Relaxed point defects in Bi7Ta3O18 (P1)

Each is one defect in a periodic cell, named by the atoms that it adds and removes. Nearby atoms may have rearranged, and its site needn't be the most stable one. Unless it was free, the lattice is the bulk crystal's, which may come from another functional.

One interstitial Se atom (Bi28O72SeTa12, charge -2), loosely relaxed in r2SCAN:
113
Lattice="-6.6454 -7.6149 0.0366 -6.665 7.6111 0.0318 1.1453 3.7917 -16.2097" pbc="T T T"
Bi -5.65 3.776 -16.151
Bi -2.489 5.568 -15.909
Bi -9.131 5.705 -15.862
Bi -9.084 1.868 -15.84
Bi -2.522 1.804 -15.708
O -4.626 5.952 -15.157
O -4.57 9.206 -15.174
O -4.571 -1.606 -15.126
O -7.465 -0.024 -15.111
O -7.431 7.712 -15.058
O -4.829 1.528 -15.023
O -8.054 3.725 -14.913
O -1.399 3.652 -14.904
O -9.172 1.548 -13.597
O -4.259 3.732 -13.551
O -2.532 5.918 -13.65
O -9.178 5.976 -13.55
O -10.848 3.763 -13.504
O -2.596 1.52 -13.345
Ta -4.56 -1.958 -13.119
Bi -7.704 -0.075 -13.055
Ta -11.204 1.869 -13.065
Ta -4.558 5.64 -13.102
Ta -4.633 1.851 -13.029
Bi -7.684 7.574 -13.001
O -6.426 -2.337 -12.89
O -4.943 7.564 -12.883
O -5.018 -0.067 -12.774
Bi -1.437 3.74 -12.838
Bi -8.12 3.763 -12.824
O -6.434 5.288 -12.845
O -6.426 9.827 -12.816
O -6.5 2.214 -12.725
O -3.794 5.416 -11.375
O -3.855 -2.188 -11.322
O -10.466 2.106 -11.327
O -4.021 2.153 -11.21
O -9.418 -0.031 -9.838
O -2.842 -0.028 -9.791
Bi -6.187 -3.858 -9.661
O -7.935 -2.349 -9.738
O -7.957 2.287 -9.721
O -1.332 2.288 -9.72
Bi -6.202 3.79 -9.676
O -7.981 5.273 -9.689
Ta -3.165 -1.934 -9.513
Bi -6.616 -0.048 -9.492
Ta -9.806 1.848 -9.458
Ta -3.177 1.877 -9.469
Ta -3.153 5.695 -9.497
Bi -6.578 7.58 -9.447
O -10.237 3.764 -9.065
O -3.593 3.801 -9.068
O -5.162 5.976 -9.142
O -5.194 -1.662 -8.991
O -11.816 1.573 -9.042
O -5.218 1.56 -8.939
O -6.304 -3.853 -7.575
O -6.356 3.779 -7.593
O -3.05 -1.663 -7.49
O -9.569 -1.581 -7.524
O -9.588 1.541 -7.506
O -3.082 1.622 -7.491
O -6.86 -0.053 -7.419
O -6.785 7.551 -7.37
Bi -8.609 3.712 -6.702
Bi -1.945 3.796 -6.731
Bi -5.216 1.876 -6.601
Bi -5.243 -1.993 -6.533
Bi -5.318 5.622 -6.38
Bi -12.033 1.9 -6.301
Bi -8.723 -0.032 -6.167
Bi -2.09 -0.183 -6.113
O -3.932 3.712 -5.678
O -10.682 3.756 -5.679
O -4.427 -0.002 -5.587
O -7.453 5.352 -5.566
O -0.881 2.286 -5.478
O -10.984 -0.027 -5.4
O -7.677 -2.276 -5.337
O -7.764 2.222 -5.324
O -2.667 -1.512 -4.254
O -5.448 5.337 -4.071
O -5.453 -5.376 -3.865
O -7.041 7.619 -3.939
O -7.102 -0.008 -3.753
O -5.489 -2.208 -3.697
O -5.534 2.202 -3.667
O -2.695 1.568 -3.522
Ta -0.8 1.896 -3.469
Ta -7.38 5.695 -3.516
Ta -7.49 -1.916 -3.361
Bi -4.319 -0.129 -3.379
Ta -7.493 1.872 -3.362
Bi -4.024 3.708 -3.372
Bi -3.997 -3.825 -3.343
O -9.374 -1.529 -3.218
Bi -11.043 -0.058 -3.186
O -9.409 1.546 -3.166
O -7.73 3.846 -3.018
O -7.745 -3.833 -2.943
O -6.219 5.971 -1.792
O -6.975 -6.06 -1.58
Se -2.277 -1.128 -1.627
O -7.143 -1.63 -1.424
O -7.196 1.634 -1.403
O -4.57 -3.903 -1.03
O -4.509 3.609 -0.967
O -11.147 0.073 -0.518
O -4.744 -0.029 -0.44
Bi -6.614 3.777 -0.391
Bi -6.69 -3.827 -0.329
Bi -6.679 7.452 -0.206

One interstitial Se atom (Bi28O72SeTa12), loosely relaxed in r2SCAN:
113
Lattice="-6.6454 -7.6149 0.0366 -6.665 7.6111 0.0318 1.1453 3.7917 -16.2097" pbc="T T T"
Bi -2.391 1.862 -16.062
Bi -12.156 3.782 -16.111
Bi -5.515 3.82 -16.147
Bi -2.37 5.706 -16.111
Bi -9.016 1.88 -16.001
Bi -9.023 5.667 -15.987
O -7.42 7.616 -15.378
O -4.502 1.614 -15.262
O -1.218 3.845 -15.336
O -4.502 5.971 -15.258
O -4.479 -1.656 -15.242
O -7.299 0.01 -15.212
O -4.421 9.175 -15.243
O -7.926 3.807 -15.075
O -2.415 1.568 -13.784
O -2.394 6.052 -13.79
O -9.056 5.972 -13.692
O -9.033 1.612 -13.637
O -10.703 3.788 -13.575
O -3.986 3.794 -13.647
Bi -7.54 7.597 -13.267
O -6.3 9.834 -13.293
Bi -7.506 -0.001 -13.16
Ta -11.027 1.881 -13.167
Ta -4.399 1.892 -13.217
Bi -1.371 3.94 -13.198
Ta -4.384 5.702 -13.17
Ta -4.382 -1.928 -13.141
O -6.28 2.259 -13.066
O -6.282 -2.236 -13.01
O -4.8 -0.008 -12.974
Bi -7.928 3.79 -12.985
O -6.245 5.287 -12.998
O -4.795 7.595 -12.954
O -3.755 -2.154 -11.373
O -3.84 2.117 -11.373
O -3.648 5.481 -11.424
O -10.484 2.114 -11.318
Se -0.55 2.052 -11.211
O -2.81 0.007 -9.859
O -9.447 0.014 -9.753
Bi -6.27 3.851 -9.653
O -7.966 5.288 -9.679
O -7.899 -2.185 -9.592
O -8.007 2.318 -9.648
Ta -3.155 -1.857 -9.458
Bi -6.735 -0.016 -9.51
Ta -9.853 1.898 -9.485
Ta -3.292 1.859 -9.522
Ta -3.182 5.722 -9.476
Bi -6.084 -3.549 -9.424
O -1.31 2.216 -9.412
Bi -6.641 7.516 -9.326
O -3.524 3.792 -9.157
O -5.173 5.923 -9.181
O -5.158 -1.504 -9.113
O -10.297 3.824 -9.053
O -5.195 1.589 -9.002
O -11.795 1.509 -8.84
O -6.349 3.752 -7.562
O -9.688 -1.585 -7.485
O -2.942 -1.555 -7.542
O -3.117 1.567 -7.493
O -6.917 0.082 -7.442
O -9.692 1.628 -7.417
O -6.318 -3.84 -7.316
O -6.778 7.648 -7.197
Bi -8.661 3.793 -6.664
Bi -2.042 3.774 -6.687
Bi -11.892 1.802 -6.571
Bi -5.313 1.846 -6.632
Bi -8.766 -0.049 -6.17
Bi -5.415 -2.042 -6.078
Bi -2.134 -0.001 -6.14
Bi -5.432 5.579 -6.144
O -4.108 3.75 -5.745
O -10.654 3.873 -5.633
O -10.995 -0.102 -5.383
O -4.364 -0.004 -5.394
O -7.81 -2.247 -5.311
O -7.753 2.305 -5.277
O -7.758 5.368 -5.324
O -1.333 2.267 -5.238
O -5.613 -2.305 -3.839
O -7.19 -0.007 -3.791
O -0.566 0.005 -3.822
O -5.588 5.348 -3.848
O -5.614 -5.397 -3.617
O -5.58 2.192 -3.533
Ta -7.557 1.875 -3.357
Bi -4.027 -3.881 -3.312
Ta -7.6 -1.905 -3.282
Ta -0.908 1.881 -3.346
Bi -4.023 3.738 -3.337
Ta -7.605 5.705 -3.31
O -2.8 -1.546 -3.158
Bi -11.128 0.011 -3.183
Bi -4.478 0.05 -3.188
O -9.494 1.532 -3.181
O -9.458 -1.52 -3.083
O -2.842 1.53 -2.992
O -7.848 3.803 -2.857
O -7.848 -3.804 -2.828
O -7.044 -1.549 -1.469
O -7.061 6.041 -1.474
O -7.172 -6.057 -1.372
O -7.279 1.572 -1.386
O -4.437 -3.801 -1.056
O -4.432 3.87 -1.121
O -4.598 0.059 -0.664
O -11.185 -0.032 -0.628
Bi -6.606 -3.85 -0.384
Bi -6.623 3.772 -0.442

One interstitial Se atom (Bi28O72SeTa12, charge +2), loosely relaxed in r2SCAN:
113
Lattice="-6.6454 -7.6149 0.0366 -6.665 7.6111 0.0318 1.1453 3.7917 -16.2097" pbc="T T T"
Bi -5.546 3.727 -16.172
Bi -9.017 1.829 -15.919
Bi -11.976 3.945 -15.949
Bi -2.409 5.607 -15.924
Bi -8.96 5.676 -15.878
Bi -2.536 1.695 -15.737
O -4.502 -1.641 -15.212
O -7.442 -0.125 -15.186
O -4.545 5.956 -15.201
O -4.514 9.251 -15.248
O -4.77 1.549 -15.066
O -7.375 7.597 -15.117
O -1.325 3.657 -15.037
O -7.939 3.778 -15.004
O -9.093 1.562 -13.665
O -2.473 5.891 -13.657
O -4.18 3.743 -13.591
O -10.816 3.784 -13.635
O -9.134 5.998 -13.623
O -2.534 1.511 -13.386
Ta -4.468 -1.922 -13.101
Bi -7.632 -0.107 -13.114
Ta -11.118 1.865 -13.123
Ta -4.504 5.642 -13.133
O -6.351 -2.326 -13.002
Ta -4.567 1.877 -13.05
Bi -7.601 7.561 -13.035
O -4.86 7.573 -12.959
Bi -8.037 3.738 -12.898
Bi -1.339 3.72 -12.944
O -6.376 5.302 -12.912
O -6.356 9.804 -12.929
O -4.949 -0.055 -12.844
O -6.436 2.218 -12.779
O -10.403 2.149 -11.381
O -3.824 -2.189 -11.34
O -3.837 5.456 -11.347
O -3.982 2.19 -11.238
O -9.426 0.004 -9.804
O -2.844 0.019 -9.822
Bi -6.188 -3.821 -9.662
O -7.944 -2.285 -9.681
O -7.961 2.317 -9.677
O -1.321 2.298 -9.723
Bi -6.268 3.801 -9.687
O -7.978 5.318 -9.676
Ta -3.155 -1.878 -9.501
Bi -6.637 0.028 -9.515
Ta -9.844 1.889 -9.484
Ta -3.179 1.927 -9.497
Ta -3.145 5.72 -9.541
Bi -6.636 7.66 -9.496
O -11.834 1.621 -9.109
O -10.248 3.807 -9.074
O -3.566 3.835 -9.056
O -5.202 -1.611 -9.029
O -5.177 6.053 -9.011
O -5.22 1.64 -8.945
O -6.313 -3.803 -7.574
O -6.316 3.853 -7.582
O -9.701 -1.56 -7.475
O -3.078 -1.572 -7.508
O -6.886 0.003 -7.45
O -9.647 1.598 -7.5
O -3.077 1.621 -7.483
O -6.902 7.65 -7.426
Bi -8.717 3.716 -6.766
Bi -1.947 3.85 -6.724
Bi -5.163 5.746 -6.698
Bi -5.256 -1.884 -6.641
Bi -5.261 2.003 -6.632
Bi -12.048 2 -6.271
Bi -8.723 0.055 -6.168
Bi -2.094 0.065 -6.214
O -4.015 3.828 -5.758
O -10.71 3.85 -5.732
O -4.399 0.026 -5.502
O -0.987 2.246 -5.454
O -10.965 0.04 -5.397
O -7.863 5.338 -5.391
O -7.738 -2.246 -5.321
O -7.856 2.276 -5.29
O -5.508 -5.323 -3.887
O -7.111 7.597 -3.9
O -5.535 -2.134 -3.673
O -7.076 0.053 -3.745
O -5.556 2.264 -3.699
O -5.463 5.369 -3.707
Ta -7.304 5.642 -3.648
Ta -7.531 -1.902 -3.379
Bi -4.709 0.141 -3.392
O -2.733 1.614 -3.39
Ta -0.838 1.884 -3.397
Bi -3.933 3.715 -3.357
Bi -4.081 -3.744 -3.325
Ta -7.579 1.965 -3.335
O -9.399 -1.457 -3.205
Bi -11.031 0.039 -3.215
O -2.676 -1.408 -3.121
O -9.438 1.578 -3.081
O -7.765 -3.808 -2.935
O -7.758 3.874 -2.902
O -6.959 -6.023 -1.524
Se -2.264 -0.803 -1.494
O -7.229 6.197 -1.543
O -7.201 -1.622 -1.416
O -7.14 1.628 -1.409
O -4.527 -3.798 -1.079
O -4.454 3.723 -1.051
O -4.607 -0.123 -0.587
O -11.158 0.008 -0.532
Bi -6.685 -3.795 -0.408
Bi -6.591 3.713 -0.343

One interstitial Se atom (Bi28O72SeTa12, charge +4), loosely relaxed in r2SCAN:
113
Lattice="-6.6454 -7.6149 0.0366 -6.665 7.6111 0.0318 1.1453 3.7917 -16.2097" pbc="T T T"
Bi -5.558 3.784 -16.149
Bi -8.984 1.867 -15.947
Bi -2.423 1.897 -15.897
Bi -8.978 5.7 -15.93
Bi -2.416 5.683 -15.885
Bi -11.945 3.793 -15.778
O -4.488 -1.669 -15.238
O -7.35 -0.005 -15.184
O -4.553 1.565 -15.203
O -4.563 6.007 -15.209
O -7.356 7.565 -15.189
O -4.493 9.248 -15.239
O -7.966 3.802 -15.038
O -1.294 3.804 -15.042
O -9.089 1.582 -13.647
O -2.462 1.593 -13.645
O -10.766 3.792 -13.628
O -4.15 3.789 -13.635
O -9.1 6.004 -13.645
O -2.468 5.992 -13.649
Ta -4.427 -1.894 -13.12
Bi -7.578 -0.01 -13.118
Ta -11.092 1.857 -13.11
Ta -4.475 1.907 -13.123
Ta -4.485 5.669 -13.137
Bi -7.592 7.594 -13.124
O -6.307 -2.288 -12.989
O -6.36 2.234 -12.957
Bi -1.292 3.79 -12.96
O -6.326 9.864 -13.017
O -4.864 -0.015 -12.93
Bi -7.997 3.782 -12.943
O -6.363 5.342 -12.946
O -4.872 7.596 -12.936
O -3.791 -2.172 -11.35
O -3.841 5.445 -11.352
O -3.847 2.141 -11.339
O -10.454 2.152 -11.334
O -9.42 -0.009 -9.802
O -2.801 -0.009 -9.796
Bi -6.225 -3.794 -9.68
O -7.937 -2.303 -9.666
O -7.942 2.293 -9.686
O -1.29 2.268 -9.739
Bi -6.243 3.819 -9.688
O -7.951 5.326 -9.651
Ta -3.153 5.714 -9.55
Ta -3.152 -1.908 -9.508
Bi -6.604 -0.009 -9.532
Ta -9.791 1.89 -9.521
Ta -3.146 1.902 -9.526
Bi -6.66 7.605 -9.531
O -10.214 3.786 -9.065
O -3.548 3.807 -9.095
O -5.193 -1.655 -9.038
O -11.813 1.568 -8.989
O -5.185 1.618 -9.018
O -5.175 6.006 -9.014
O -6.292 -3.873 -7.588
O -6.305 3.806 -7.591
O -9.703 -1.596 -7.478
O -3.09 -1.612 -7.494
O -6.862 0.041 -7.472
O -9.697 1.588 -7.48
O -3.077 1.607 -7.504
O -6.931 7.652 -7.467
Bi -2.032 3.875 -6.761
Bi -11.853 1.872 -6.694
Bi -5.264 1.933 -6.698
Bi -8.687 3.724 -6.729
Bi -5.171 5.695 -6.669
Bi -5.236 -1.992 -6.609
Bi -2.121 -0.001 -6.25
Bi -8.683 -0.003 -6.149
O -10.72 3.781 -5.772
O -4.056 3.856 -5.804
O -4.402 -0.031 -5.487
O -10.9 -0.035 -5.405
O -7.847 -2.258 -5.279
O -7.867 2.259 -5.265
O -1.257 2.28 -5.341
O -7.922 5.329 -5.313
O -7.039 7.608 -3.952
O -5.585 -2.216 -3.713
O -7.184 -0.003 -3.718
O -5.595 2.201 -3.657
O -5.5 -5.321 -3.577
O -5.518 5.3 -3.597
Ta -7.375 5.646 -3.555
Ta -7.352 -5.666 -3.546
Bi -4.837 -0.006 -3.396
Bi -4.02 -3.737 -3.296
Ta -7.599 -1.964 -3.333
Ta -7.603 1.946 -3.33
Bi -4.029 3.722 -3.302
Bi -11.041 -0.008 -3.214
O -9.47 -1.603 -3.066
O -9.475 1.578 -3.064
O -2.648 -1.261 -3.023
O -2.645 1.241 -3.027
O -7.805 -3.876 -2.884
O -7.817 3.864 -2.879
Se -2.073 -0.009 -1.801
O -0.715 1.25 -1.558
O -7.369 6.365 -1.536
O -7.147 -1.646 -1.405
O -7.19 1.643 -1.377
O -4.449 -3.742 -1.093
O -4.453 3.78 -1.092
O -11.194 -0.008 -0.565
O -4.639 -0.003 -0.55
Bi -6.609 -3.737 -0.351
Bi -6.624 3.719 -0.361

One interstitial Se atom (Bi28O72SeTa12, charge -1, atomic moments summing to 0.8 μB), loosely relaxed in r2SCAN:
113
Lattice="-6.6454 -7.6149 0.0366 -6.665 7.6111 0.0318 1.1453 3.7917 -16.2097" pbc="T T T"
Bi -5.658 3.763 -16.141
Bi -2.481 5.562 -15.908
Bi -9.069 1.841 -15.839
Bi -9.123 5.697 -15.848
Bi -2.547 1.793 -15.743
O -4.616 5.946 -15.155
O -4.557 9.202 -15.175
O -4.586 -1.64 -15.141
O -7.465 -0.023 -15.11
O -7.429 7.681 -15.075
O -4.794 1.522 -15.047
O -8.054 3.732 -14.923
O -1.381 3.651 -14.949
O -9.161 1.549 -13.595
O -4.246 3.724 -13.553
O -2.521 5.902 -13.644
O -9.182 5.975 -13.564
O -10.847 3.755 -13.504
O -2.593 1.504 -13.395
Ta -4.556 -1.968 -13.12
Bi -7.696 -0.08 -13.054
Ta -11.193 1.861 -13.065
Ta -4.551 5.632 -13.098
Ta -4.618 1.845 -13.033
Bi -7.67 7.568 -13.013
O -6.423 -2.34 -12.889
Bi -1.419 3.737 -12.873
O -6.425 5.279 -12.853
O -4.929 7.555 -12.883
O -5.015 -0.072 -12.795
O -6.488 2.206 -12.751
Bi -8.109 3.751 -12.83
O -6.42 9.81 -12.836
O -3.806 5.412 -11.355
O -3.852 -2.186 -11.322
O -10.461 2.097 -11.32
O -3.991 2.141 -11.225
O -9.42 -0.035 -9.807
O -2.829 -0.027 -9.81
Bi -6.19 -3.86 -9.661
O -7.939 -2.343 -9.712
O -7.954 2.28 -9.708
O -1.325 2.285 -9.717
Bi -6.215 3.797 -9.673
O -7.977 5.269 -9.676
Ta -3.16 -1.929 -9.512
Bi -6.628 -0.04 -9.496
Ta -9.811 1.853 -9.45
Ta -3.168 1.871 -9.476
Ta -3.158 5.689 -9.491
Bi -6.589 7.588 -9.459
O -10.237 3.77 -9.059
O -3.584 3.787 -9.053
O -5.173 5.978 -9.108
O -5.192 -1.654 -8.994
O -11.821 1.572 -9.039
O -5.206 1.561 -8.944
O -6.296 -3.841 -7.571
O -6.339 3.767 -7.583
O -9.601 -1.593 -7.497
O -3.053 -1.626 -7.491
O -9.598 1.553 -7.489
O -3.056 1.568 -7.484
O -6.865 -0.045 -7.425
O -6.852 7.581 -7.382
Bi -8.609 3.732 -6.697
Bi -1.94 3.814 -6.737
Bi -5.241 -1.962 -6.572
Bi -5.226 1.888 -6.624
Bi -5.309 5.627 -6.399
Bi -12.016 1.939 -6.284
Bi -8.731 -0.029 -6.174
Bi -2.062 -0.103 -6.145
O -3.946 3.715 -5.706
O -10.674 3.8 -5.673
O -4.426 -0.008 -5.532
O -0.913 2.245 -5.492
O -7.489 5.357 -5.542
O -10.987 -0.02 -5.404
O -7.687 -2.282 -5.33
O -7.753 2.243 -5.309
O -5.422 5.328 -4.083
O -2.63 -1.614 -4.034
O -5.472 -5.35 -3.886
O -7.04 7.611 -3.932
O -5.506 -2.188 -3.668
O -7.054 -0.002 -3.738
O -5.508 2.176 -3.662
O -2.713 1.581 -3.512
Ta -0.812 1.886 -3.472
Ta -7.321 5.676 -3.502
Ta -7.499 -1.926 -3.356
Bi -4.524 0.043 -3.378
Ta -7.532 1.886 -3.352
Bi -3.987 3.709 -3.372
Bi -4.021 -3.763 -3.33
O -9.379 -1.509 -3.233
Bi -11.043 -0.046 -3.203
O -9.404 1.522 -3.165
O -7.678 3.828 -2.966
O -7.76 -3.836 -2.948
Se -2.376 -1.105 -1.773
O -6.203 5.96 -1.782
O -6.967 -6.073 -1.59
O -7.182 -1.638 -1.413
O -7.18 1.614 -1.403
O -4.58 -3.87 -1.016
O -4.492 3.606 -0.989
O -11.163 0.064 -0.499
O -4.751 -0.037 -0.444
Bi -6.599 3.75 -0.381
Bi -6.702 -3.842 -0.329
Bi -6.649 7.444 -0.221

One interstitial Se atom (Bi28O72SeTa12, charge +1, atomic moments summing to 0.8 μB), loosely relaxed in r2SCAN:
113
Lattice="-6.6454 -7.6149 0.0366 -6.665 7.6111 0.0318 1.1453 3.7917 -16.2097" pbc="T T T"
Bi -2.385 1.828 -16.056
Bi -12.148 3.771 -16.124
Bi -5.453 3.785 -16.142
Bi -2.348 5.714 -16.086
Bi -8.979 1.889 -15.998
Bi -9.028 5.655 -15.98
O -7.411 7.547 -15.377
O -4.502 1.648 -15.28
O -1.208 3.863 -15.257
O -4.385 9.151 -15.257
O -4.476 -1.664 -15.243
O -7.293 -0.009 -15.193
O -4.444 5.983 -15.231
O -7.913 3.785 -15.082
O -2.421 1.5 -13.795
O -9.049 5.952 -13.701
O -2.336 5.983 -13.725
O -9.005 1.613 -13.639
O -10.699 3.781 -13.574
O -3.95 3.781 -13.634
Bi -7.527 7.566 -13.281
O -6.279 9.784 -13.34
Ta -11.024 1.873 -13.185
Ta -4.353 1.886 -13.175
Bi -1.345 3.973 -13.177
Ta -4.378 5.69 -13.157
Ta -4.365 -1.935 -13.137
Bi -7.451 0.033 -13.135
O -6.267 -2.263 -12.975
O -4.817 -0.02 -12.996
O -6.26 2.238 -13.045
Bi -7.908 3.759 -12.986
O -6.231 5.271 -13.021
O -4.758 7.579 -12.936
O -3.719 -2.122 -11.369
O -3.779 2.097 -11.376
O -3.685 5.457 -11.388
O -10.516 2.117 -11.323
Se -0.6 2.053 -11.208
O -2.758 0.038 -9.803
O -9.52 0.011 -9.731
O -7.94 -2.209 -9.588
O -8.045 2.308 -9.61
O -1.386 2.399 -9.603
Bi -6.289 3.811 -9.582
O -7.949 5.349 -9.595
Bi -6.069 -3.495 -9.47
Ta -9.908 1.903 -9.486
Ta -3.185 5.71 -9.469
Ta -3.166 -1.815 -9.446
Bi -6.787 0.026 -9.441
Ta -3.399 1.854 -9.42
Bi -6.631 7.433 -9.382
O -5.17 -1.469 -9.135
O -5.261 1.591 -9.081
O -3.604 3.786 -9.106
O -10.305 3.85 -9.066
O -5.199 5.902 -9.108
O -11.85 1.552 -8.874
O -9.71 -1.596 -7.464
O -3.016 -1.565 -7.506
O -3.016 1.576 -7.513
O -6.403 3.747 -7.495
O -6.326 -3.796 -7.385
O -6.94 0.07 -7.368
O -9.747 1.632 -7.413
O -6.853 7.604 -7.306
Bi -8.705 3.819 -6.688
Bi -2.049 3.774 -6.697
Bi -11.93 1.849 -6.596
Bi -8.809 -0.048 -6.157
Bi -2.165 0.017 -6.165
Bi -5.516 1.936 -6.23
Bi -5.44 5.609 -6.193
Bi -5.433 -2.007 -6.095
O -4.116 3.784 -5.742
O -10.711 3.827 -5.639
O -11.068 -0.059 -5.4
O -4.366 -0.004 -5.371
O -7.684 2.28 -5.354
O -7.776 -2.257 -5.322
O -1.284 2.27 -5.252
O -7.767 5.351 -5.32
O -5.571 5.381 -3.854
O -5.588 -2.286 -3.826
O -7.171 -0.013 -3.837
O -0.538 0.004 -3.799
O -5.551 2.203 -3.825
O -5.598 -5.401 -3.583
Bi -3.996 3.784 -3.354
Bi -4.045 -3.866 -3.325
Ta -7.588 -1.894 -3.3
Ta -7.555 1.864 -3.344
Ta -0.911 1.89 -3.347
Ta -7.591 5.707 -3.329
O -2.789 -1.536 -3.158
Bi -11.161 0.004 -3.212
Bi -4.447 0.027 -3.174
O -9.447 1.519 -3.235
O -9.456 -1.53 -3.139
O -2.833 1.532 -3.022
O -7.804 3.787 -2.884
O -7.84 -3.798 -2.836
O -7.056 -1.531 -1.476
O -7.06 1.557 -1.489
O -7.052 6.01 -1.472
O -7.186 -6.058 -1.364
O -4.44 3.832 -1.152
O -4.429 -3.787 -1.042
O -11.185 -0.053 -0.621
O -4.541 0.036 -0.633
Bi -6.605 -3.852 -0.377
Bi -6.586 3.792 -0.443

One interstitial Se atom (Bi28O72SeTa12, charge +3, atomic moments summing to 0.8 μB), loosely relaxed in r2SCAN:
113
Lattice="-6.6454 -7.6149 0.0366 -6.665 7.6111 0.0318 1.1453 3.7917 -16.2097" pbc="T T T"
Bi -9.009 1.848 -15.929
Bi -11.952 3.948 -15.858
Bi -2.401 5.638 -15.918
Bi -8.955 5.689 -15.893
Bi -2.52 1.731 -15.745
O -4.489 -1.638 -15.213
O -7.4 -0.079 -15.188
O -4.537 5.968 -15.207
O -4.508 9.257 -15.249
O -4.66 1.556 -15.114
O -7.4 7.624 -15.144
O -1.323 3.698 -15.044
O -7.934 3.79 -15.02
O -9.088 1.576 -13.665
O -2.468 5.934 -13.662
O -10.803 3.798 -13.642
O -4.171 3.762 -13.6
O -9.117 6 -13.622
O -2.507 1.53 -13.496
Ta -4.445 -1.899 -13.091
Bi -7.614 -0.07 -13.12
Ta -11.106 1.868 -13.12
Ta -4.542 1.901 -13.057
Ta -4.491 5.654 -13.132
Bi -7.573 7.567 -13.057
O -6.333 -2.304 -13.011
Bi -1.307 3.758 -12.952
O -4.874 7.585 -12.967
O -4.921 -0.032 -12.87
Bi -8.026 3.76 -12.919
O -6.372 5.328 -12.938
O -6.344 9.829 -12.947
O -6.411 2.226 -12.847
O -10.409 2.149 -11.374
O -3.826 -2.182 -11.332
O -3.912 2.17 -11.28
O -3.838 5.459 -11.35
O -9.429 -0.003 -9.797
O -2.836 0.01 -9.813
Bi -6.182 -3.827 -9.652
O -7.942 -2.292 -9.68
O -7.963 2.308 -9.669
O -1.31 2.285 -9.703
Bi -6.277 3.799 -9.691
O -7.979 5.311 -9.664
Ta -3.154 -1.884 -9.488
Bi -6.635 0.015 -9.513
Ta -9.844 1.881 -9.483
Ta -3.167 1.918 -9.492
Ta -3.142 5.712 -9.54
Bi -6.636 7.656 -9.5
O -11.837 1.616 -9.085
O -10.249 3.799 -9.068
O -3.565 3.822 -9.07
O -5.203 -1.618 -9.017
O -5.213 1.635 -8.972
O -5.179 6.042 -9.009
O -6.31 -3.814 -7.56
O -6.326 3.843 -7.586
O -9.699 -1.577 -7.475
O -3.081 -1.585 -7.497
O -9.664 1.592 -7.491
O -3.078 1.609 -7.487
O -6.882 -0.006 -7.444
O -6.899 7.651 -7.422
Bi -8.735 3.696 -6.771
Bi -1.957 3.838 -6.713
Bi -5.168 5.733 -6.713
Bi -5.269 -1.885 -6.64
Bi -5.266 1.992 -6.645
Bi -12.05 1.976 -6.292
Bi -8.732 0.04 -6.17
Bi -2.102 0.061 -6.218
O -4.024 3.809 -5.759
O -10.713 3.826 -5.705
O -4.404 0.025 -5.498
O -10.975 0.029 -5.394
O -1.018 2.225 -5.425
O -7.859 5.323 -5.401
O -7.762 -2.254 -5.312
O -7.863 2.271 -5.287
O -7.139 7.564 -3.868
O -5.529 -5.351 -3.845
O -5.558 -2.154 -3.68
O -7.109 0.045 -3.745
O -5.578 2.257 -3.695
O -5.469 5.34 -3.692
Ta -7.298 5.612 -3.668
Ta -7.553 -1.912 -3.37
Bi -4.772 0.138 -3.397
Ta -0.855 1.878 -3.378
Bi -3.94 3.695 -3.354
Bi -4.11 -3.766 -3.346
O -2.749 1.563 -3.316
Ta -7.604 1.964 -3.34
O -9.42 -1.483 -3.183
Bi -11.045 0.026 -3.209
O -2.704 -1.433 -3.063
O -9.46 1.572 -3.082
O -7.786 -3.822 -2.923
O -7.789 3.873 -2.899
Se -2.231 -0.725 -1.55
O -7.028 -6.058 -1.491
O -7.292 6.186 -1.517
O -7.193 -1.624 -1.414
O -7.154 1.631 -1.407
O -4.449 3.732 -1.056
O -4.477 -3.752 -1.034
O -4.599 -0.079 -0.596
O -11.171 0.016 -0.532
Bi -6.666 -3.795 -0.403
Bi -6.575 3.707 -0.343
Bi -6.684 -0.045 0.026
